Relaxed crystal structures

Nb3InBi (P-6m2), relaxed in r2SCAN+rVV10:
{"group": "P-6m2", "cell": {"a": 4.773, "c": 5.639}, "sites": [["Nb", "1a", 0, 0, 0], ["Nb", "2h", "1/3", "2/3", 0.2273], ["In", "1e", "2/3", "1/3", 0], ["Bi", "1b", 0, 0, 0.5]]}

Nb3InBi (I4mm), relaxed in r2SCAN+rVV10:
{"group": "I4mm", "cell": {"a": 3.408, "c": 19.159}, "sites": [["Nb", "2a", 0, 0, 0], ["Nb", "2a", 0.5, 0.5, 0.0758], ["Nb", "2a", 0.5, 0.5, 0.9219], ["Bi", "2a", 0, 0, 0.173], ["In", "2a", 0, 0, 0.832]]}

Nb3InBi (R-3m), relaxed in r2SCAN+rVV10:
{"group": "R-3m", "cell": {"a": 5.879, "c": 21.617}, "sites": [["Nb", "18h", 0.5003, 0.4997, 0.1125], ["In", "6c", 0, 0, 0.0985], ["Bi", "6c", 0, 0, 0.3334]]}

Nb3InBi (P4/nmm), relaxed in r2SCAN+rVV10:
{"group": "P4/nmm", "origin": 2, "cell": {"a": 3.51, "c": 17.246}, "sites": [["Nb", "2c", 0.25, 0.25, 0.0389], ["In", "2c", 0.75, 0.75, 0.1353], ["Nb", "2c", 0.25, 0.25, 0.2296], ["Nb", "2c", 0.75, 0.75, 0.3106], ["Bi", "2c", 0.25, 0.25, 0.4084]]}

Nb3InBi (I4mm), relaxed in r2SCAN+rVV10:
{"group": "I4mm", "cell": {"a": 3.541, "c": 15.858}, "sites": [["Nb", "2a", 0, 0, 0], ["Bi", "2a", 0.5, 0.5, 0.0992], ["Nb", "2a", 0, 0, 0.2062], ["Nb", "2a", 0.5, 0.5, 0.292], ["In", "2a", 0, 0, 0.3918]]}

Nb3InBi (I4/mmm), relaxed in r2SCAN+rVV10:
{"group": "I4/mmm", "cell": {"a": 4.163, "c": 23.43}, "sites": [["In", "2a", 0, 0, 0], ["In", "2b", 0, 0, 0.5], ["Nb", "8g", 0, 0.5, 0.0957], ["Nb", "4e", 0, 0, 0.1842], ["Bi", "4e", 0, 0, 0.3102]]}

Nb3InBi (P4mm), relaxed in r2SCAN+rVV10:
{"group": "P4mm", "cell": {"a": 3.49, "c": 17.392}, "sites": [["Bi", "1a", 0, 0, 0], ["Nb", "1b", 0.5, 0.5, 0.1002], ["Nb", "1a", 0, 0, 0.1844], ["Nb", "1b", 0.5, 0.5, 0.2682], ["In", "1a", 0, 0, 0.3608], ["Nb", "1b", 0.5, 0.5, 0.4563], ["In", "1a", 0, 0, 0.5483], ["Nb", "1b", 0.5, 0.5, 0.6362], ["Nb", "1a", 0, 0, 0.7193], ["Bi", "1b", 0.5, 0.5, 0.8167]]}

Nb3InBi (I4/mmm), relaxed in r2SCAN+rVV10:
{"group": "I4/mmm", "cell": {"a": 3.448, "c": 73.485}, "sites": [["Bi", "4e", 0, 0, 0.0204], ["Bi", "4e", 0.5, 0.5, 0.0644], ["Nb", "4e", 0, 0, 0.0894], ["Nb", "4e", 0.5, 0.5, 0.1093], ["Nb", "4e", 0, 0, 0.1291], ["In", "4e", 0.5, 0.5, 0.1526], ["Nb", "4e", 0, 0, 0.176], ["Nb", "4e", 0.5, 0.5, 0.194], ["In", "4e", 0, 0, 0.2175], ["Nb", "4e", 0.5, 0.5, 0.241]]}

Nb3InBi (Cmce), relaxed in r2SCAN+rVV10:
{"group": "Cmce", "cell": {"a": 4.877, "b": 73.339, "c": 4.895}, "sites": [["Bi", "8f", 0, 0.0203, 0.0483], ["Bi", "8f", 0, 0.0645, 0.5007], ["Nb", "8f", 0, 0.0894, 0.0002], ["Nb", "8f", 0, 0.1093, 0.4999], ["Nb", "8f", 0, 0.1291, -0.0001], ["In", "8f", 0, 0.1526, 0.5], ["Nb", "8f", 0, 0.176, 0], ["Nb", "8f", 0, 0.194, 0.5], ["In", "8f", 0, 0.2175, 0], ["Nb", "8f", 0, 0.241, 0.5]]}

Nb3InBi (P4/nmm), relaxed in r2SCAN+rVV10:
{"group": "P4/nmm", "origin": 2, "cell": {"a": 3.51, "c": 34.439}, "sites": [["Nb", "2c", 0.25, 0.25, 0.0193], ["In", "2c", 0.75, 0.75, 0.0681], ["Nb", "2c", 0.25, 0.25, 0.1168], ["Nb", "2c", 0.75, 0.75, 0.1556], ["In", "2c", 0.25, 0.25, 0.204], ["Nb", "2c", 0.75, 0.75, 0.2512], ["Nb", "2c", 0.25, 0.25, 0.2918], ["Bi", "2c", 0.75, 0.75, 0.3406], ["Bi", "2c", 0.25, 0.25, 0.4309], ["Nb", "2c", 0.75, 0.75, 0.4791]]}

Nb6InBi (Pm-3), relaxed in r2SCAN+rVV10:
{"group": "Pm-3", "cell": {"a": 5.319}, "sites": [["In", "1a", 0, 0, 0], ["Bi", "1b", 0.5, 0.5, 0.5], ["Nb", "6f", 0.2496, 0, 0.5]]}

Nb3InBi (Pmma), relaxed in r2SCAN+rVV10:
{"group": "Pmma", "cell": {"a": 4.896, "b": 4.94, "c": 17.575}, "sites": [["In", "2e", 0.25, 0, 0.0452], ["Nb", "2f", 0.75, 0.5, 0.0459], ["In", "2f", 0.25, 0.5, 0.1394], ["Nb", "2e", 0.75, 0, 0.141], ["Nb", "2e", 0.25, 0, 0.2315], ["Nb", "2f", 0.75, 0.5, 0.2289], ["Nb", "2f", 0.25, 0.5, 0.3135], ["Nb", "2e", 0.75, 0, 0.3121], ["Bi", "2e", 0.25, 0, 0.4104], ["Bi", "2f", 0.75, 0.5, 0.4093]]}

Ti3InBi (I4/mmm), relaxed in r2SCAN+rVV10:
{"group": "I4/mmm", "cell": {"a": 4.163, "c": 23.025}, "sites": [["In", "2a", 0, 0, 0], ["In", "2b", 0, 0, 0.5], ["Ti", "8g", 0, 0.5, 0.0953], ["Ti", "4e", 0, 0, 0.1878], ["Bi", "4e", 0, 0, 0.3142]]}

Ti3InBi (P4/nmm), relaxed in r2SCAN+rVV10:
{"group": "P4/nmm", "origin": 2, "cell": {"a": 3.409, "c": 17.794}, "sites": [["Ti", "2c", 0.25, 0.25, 0.0409], ["In", "2c", 0.75, 0.75, 0.1362], ["Ti", "2c", 0.25, 0.25, 0.2303], ["Ti", "2c", 0.75, 0.75, 0.3104], ["Bi", "2c", 0.25, 0.25, 0.4067]]}

Nb3InBi (P4/nmm), relaxed in r2SCAN:
{"group": "P4/nmm", "origin": 2, "cell": {"a": 3.52, "c": 17.524}, "sites": [["Nb", "2c", 0.25, 0.25, 0.038], ["In", "2c", 0.75, 0.75, 0.1339], ["Nb", "2c", 0.25, 0.25, 0.2274], ["Nb", "2c", 0.75, 0.75, 0.3068], ["Bi", "2c", 0.25, 0.25, 0.4038]]}

Nb3InBi (P4/nmm), relaxed in r2SCAN+rVV10:
{"group": "P4/nmm", "origin": 2, "cell": {"a": 3.502, "c": 52.373}, "sites": [["Nb", "2c", 0.25, 0.25, 0.049], ["Nb", "2c", 0.25, 0.25, 0.1636], ["Nb", "2c", 0.25, 0.25, 0.2272], ["Nb", "2c", 0.25, 0.25, 0.3805], ["Nb", "2c", 0.25, 0.25, 0.4361], ["Nb", "2c", 0.25, 0.25, 0.5917], ["Nb", "2c", 0.25, 0.25, 0.7464], ["Nb", "2c", 0.25, 0.25, 0.8615], ["Nb", "2c", 0.25, 0.25, 0.9269], ["In", "2c", 0.25, 0.25, 0.1062], ["In", "2c", 0.25, 0.25, 0.8042], ["In", "2c", 0.25, 0.25, 0.9835], ["Bi", "2c", 0.25, 0.25, 0.2862], ["Bi", "2c", 0.25, 0.25, 0.5308], ["Bi", "2c", 0.25, 0.25, 0.6525]]}
